Relaxed structures: P63mc CdS(0001)A on P-3m1 BaMg2Bi2(0001)

4 cells of CdS(0001)A on 3 of BaMg2Bi2(0001), with [2-1-10] along [1-100]; the film is strained by +1.5% and +1.5% in the plane and −1.5% along its normal. The learned potential PET-MAD placed the film on the substrate, for up to three pairs of terminations. DFT then relaxed up to 6 Å on each side of the interface, with the rest of the substrate held and the rest of the film rigid, and the same atoms of each slab alone.

The interface (9 Ba, 18 Bi, 28 Cd, 18 Mg and 28 S atoms), relaxed in r2SCAN+rVV10:
101
Lattice="0 8.4186 0 -7.2907 -4.2093 0 0 0 60.48" pbc="T T F"
Mg -4.864 -2.804 7.44
Mg -2.433 1.406 7.44
Mg -0.003 5.615 7.44
Bi -2.431 -1.402 7.992
Bi -4.861 2.807 7.992
Bi -0.001 2.807 7.992
Ba -7.288 -4.205 10.292
Ba -4.858 0.004 10.292
Ba -2.428 4.213 10.292
Bi -4.861 -2.806 12.495
Bi -2.43 1.403 12.495
Bi 0 5.612 12.495
Mg -2.43 -1.403 13.427
Mg -4.861 2.806 13.427
Mg 0 2.806 13.427
Mg -4.861 -2.806 15.442
Mg -2.43 1.403 15.442
Mg 0 5.612 15.442
Bi -2.43 -1.403 16.374
Bi -4.861 2.806 16.374
Bi 0 2.806 16.374
Ba -4.861 0 18.558
Ba 0 0 18.558
Ba -2.43 4.209 18.558
Bi -4.861 -2.806 20.743
Bi -2.43 1.403 20.743
Bi 0 5.612 20.743
Mg -2.43 -1.403 21.675
Mg -4.861 2.806 21.675
Mg 0 2.806 21.675
Mg -4.861 -2.806 23.69
Mg -2.43 1.403 23.69
Mg 0 5.612 23.69
Bi -2.43 -1.403 24.622
Bi -4.861 2.806 24.622
Bi 0 2.806 24.622
Ba -2.426 4.209 26.581
Ba -0.007 8.408 26.935
Ba -4.851 0.013 26.965
Bi -3.461 2.346 29.133
Bi -0.299 4.269 29.184
Bi -3.541 6.043 29.183
S -0.002 0.011 30.02
Mg -2.44 -0.012 30.191
Mg -6.021 2.141 30.194
Mg -6.12 -2.082 30.256
Cd -3.463 2.318 31.996
Cd -0.186 4.302 32.058
Cd -3.571 6.142 32.056
Cd -0.001 0.012 32.696
S -6.058 -1.996 32.944
S -2.515 0.006 32.936
S -5.976 2.079 32.938
S -2.412 4.243 33.204
Cd -6.058 -2.066 35.573
Cd -2.442 0.023 35.558
Cd -6.055 2.11 35.56
Cd -2.423 4.23 35.715
S -7.281 -4.185 36.324
S -3.636 -2.081 36.324
S -7.281 0.024 36.324
S -3.636 2.128 36.324
Cd -7.282 -4.185 38.873
Cd -3.637 -2.081 38.873
Cd -7.282 0.024 38.873
Cd -3.637 2.129 38.873
S -6.067 -2.08 39.654
S -2.421 0.024 39.654
S -6.067 2.129 39.654
S -2.421 4.234 39.654
Cd -6.066 -2.081 42.204
Cd -2.42 0.024 42.204
Cd -6.066 2.128 42.204
Cd -2.42 4.233 42.204
S -7.281 -4.185 42.985
S -3.636 -2.081 42.985
S -7.281 0.024 42.985
S -3.636 2.128 42.985
Cd -7.282 -4.185 45.534
Cd -3.637 -2.081 45.534
Cd -7.282 0.024 45.534
Cd -3.637 2.129 45.534
S -6.067 -2.08 46.315
S -2.421 0.024 46.315
S -6.067 2.129 46.315
S -2.421 4.234 46.315
Cd -6.08 -2.068 48.863
Cd -2.428 0.024 48.863
Cd -6.079 2.117 48.863
Cd -2.413 4.233 48.863
S -3.64 -2.076 49.642
S -7.288 0.026 49.591
S -0.003 0.025 49.641
S -3.639 2.125 49.64
Cd -3.889 2.54 52.129
Cd -6.822 4.238 52.131
Cd -3.887 5.93 52.133
Cd -0.005 4.239 52.16
S -6.108 -2.03 53.069
S -6.11 2.088 53.072
S -2.382 4.234 53.064

The strained slab of P63mc CdS(0001)A alone (28 Cd and 28 S atoms), relaxed in r2SCAN+rVV10:
56
Lattice="0 8.4186 0 -7.2907 -4.2093 0 0 0 35.84" pbc="T T F"
S -1.201 6.337 6.635
Cd -0.118 4.463 8.093
Cd -3.365 6.336 8.095
Cd -0.118 8.21 8.092
S -6.064 -2.086 8.65
Cd -3.629 2.129 9.104
S -2.424 0.033 9.225
S -6.046 2.125 9.225
S -2.421 4.223 9.23
Cd -6.069 -2.089 11.307
Cd -2.406 -0.013 11.738
Cd -6.103 2.121 11.738
Cd -2.406 4.255 11.743
S -7.282 -4.191 12.422
S -3.637 -2.087 12.422
S -7.282 0.018 12.422
S -3.637 2.123 12.422
Cd -7.284 -4.191 14.97
Cd -3.638 -2.087 14.97
Cd -7.284 0.018 14.97
Cd -3.638 2.123 14.97
S -6.068 -2.086 15.751
S -2.423 0.019 15.751
S -6.068 2.123 15.751
S -2.423 4.228 15.751
Cd -6.067 -2.087 18.301
Cd -2.421 0.018 18.301
Cd -6.067 2.122 18.301
Cd -2.421 4.227 18.301
S -7.282 -4.191 19.082
S -3.637 -2.087 19.082
S -7.282 0.018 19.082
S -3.637 2.123 19.082
Cd -7.284 -4.191 21.631
Cd -3.638 -2.087 21.631
Cd -7.284 0.018 21.631
Cd -3.638 2.123 21.631
S -6.068 -2.086 22.412
S -2.423 0.019 22.412
S -6.068 2.123 22.412
S -2.423 4.228 22.412
Cd -6.081 -2.073 24.96
Cd -2.429 0.018 24.96
Cd -6.08 2.111 24.96
Cd -2.414 4.227 24.96
S -3.641 -2.082 25.739
S -7.29 0.02 25.688
S -0.004 0.019 25.738
S -3.64 2.119 25.737
Cd -3.89 2.534 28.227
Cd -6.823 4.232 28.228
Cd -3.888 5.924 28.231
Cd -0.006 4.233 28.257
S -6.11 -2.036 29.166
S -6.111 2.082 29.169
S -2.384 4.229 29.161

The strained slab of P63mc CdS(0001)A alone (28 Cd and 28 S atoms), relaxed in r2SCAN+rVV10:
56
Lattice="0 8.4186 0 -7.2907 -4.2093 0 0 0 34.56" pbc="T T F"
Cd -6.055 -3.381 6.814
S -4.6 -1.403 6.842
Cd -6.064 0.571 6.82
S -1.205 0.55 6.836
Cd -2.182 2.803 6.815
S -1.213 5.059 6.843
S -4.766 2.802 6.893
Cd -4.711 -1.413 9.363
Cd -1.156 0.637 9.357
Cd -1.157 4.954 9.366
Cd -4.769 2.798 9.48
S -5.996 0.677 10.187
S -2.319 2.795 10.188
S -5.998 4.919 10.187
S -2.342 7.007 10.248
Cd -5.989 0.693 12.743
Cd -2.344 2.798 12.743
Cd -5.989 4.902 12.743
Cd -2.344 7.007 12.743
S -4.773 -1.411 13.523
S -1.128 0.694 13.523
S -4.773 2.798 13.523
S -1.128 4.903 13.523
Cd -4.772 -1.412 16.073
Cd -1.127 0.692 16.073
Cd -4.772 2.797 16.073
Cd -1.127 4.902 16.073
S -5.988 0.693 16.855
S -2.342 2.798 16.855
S -5.988 4.902 16.855
S -2.342 7.007 16.855
Cd -5.989 0.693 19.403
Cd -2.344 2.798 19.403
Cd -5.989 4.902 19.403
Cd -2.344 7.007 19.403
S -4.773 -1.411 20.184
S -1.128 0.694 20.184
S -4.773 2.798 20.184
S -1.128 4.903 20.184
Cd -4.772 -1.412 22.734
Cd -1.127 0.692 22.734
Cd -4.772 2.797 22.734
Cd -1.127 4.902 22.734
S -5.983 0.7 23.429
S -2.35 2.796 23.43
S -5.985 4.897 23.432
S -2.342 7.007 23.652
Cd -5.884 0.876 25.936
Cd -2.557 2.793 25.938
Cd -5.894 4.721 25.939
Cd -2.344 7.004 26.254
S -4.881 -1.413 26.829
S -1.086 0.782 26.83
S -1.074 4.808 26.826
S -4.777 2.8 27.016
Cd -7.204 -1.413 27.747
